Relaxed structures: Fm-3m Al(100) on P6/mmm YSi2(10-10)

2 cells of Al(100) on 1 of YSi2(10-10), with [010] along [0001]; the film is strained by +2.2% and −0.1% in the plane and −1.0% along its normal. The learned potential PET-MAD placed the film on the substrate, for up to three pairs of terminations. DFT then relaxed up to 6 Å on each side of the interface, with the rest of the substrate held and the rest of the film rigid, and the same atoms of each slab alone.

The interface (Al12Si8Y4), relaxed in r2SCAN+rVV10:
24
Lattice="3.9753 0 0 0 4.0667 0 0 0 38.4" pbc="T T F"
Si 1.988 4.065 7.032
Y 0.001 2.034 8.117
Si 1.989 4.065 9.309
Si 1.989 2.03 10.511
Y 3.974 4.066 11.712
Si 1.988 2.033 12.827
Si 1.988 0 14.001
Y 0 2.031 15.098
Si 1.988 4.062 16.311
Si 1.988 2.028 17.404
Y 0.001 4.06 18.518
Si 1.989 2.025 19.726
Al 0.002 2.022 21.416
Al 1.989 4.056 21.423
Al 1.99 2.022 23.442
Al 0.002 4.055 23.383
Al 0.002 2.021 25.405
Al 1.99 4.055 25.43
Al 1.99 2.021 27.494
Al 0.002 4.055 27.494
Al 0.003 2.021 29.49
Al 1.991 4.054 29.49
Al 1.991 2.02 31.504
Al 0.004 4.053 31.504

The strained slab of Fm-3m Al(100) alone (Al12), relaxed in r2SCAN+rVV10:
12
Lattice="3.9753 0 0 0 4.0667 0 0 0 23.04" pbc="T T F"
Al 0.005 2.02 6.436
Al 1.993 4.053 6.436
Al 1.993 2.02 8.438
Al 0.005 4.053 8.438
Al 0.005 2.02 10.431
Al 1.992 4.053 10.431
Al 1.992 2.02 12.521
Al 0.004 4.053 12.521
Al 0.005 2.019 14.517
Al 1.993 4.053 14.517
Al 1.994 2.019 16.531
Al 0.006 4.052 16.531
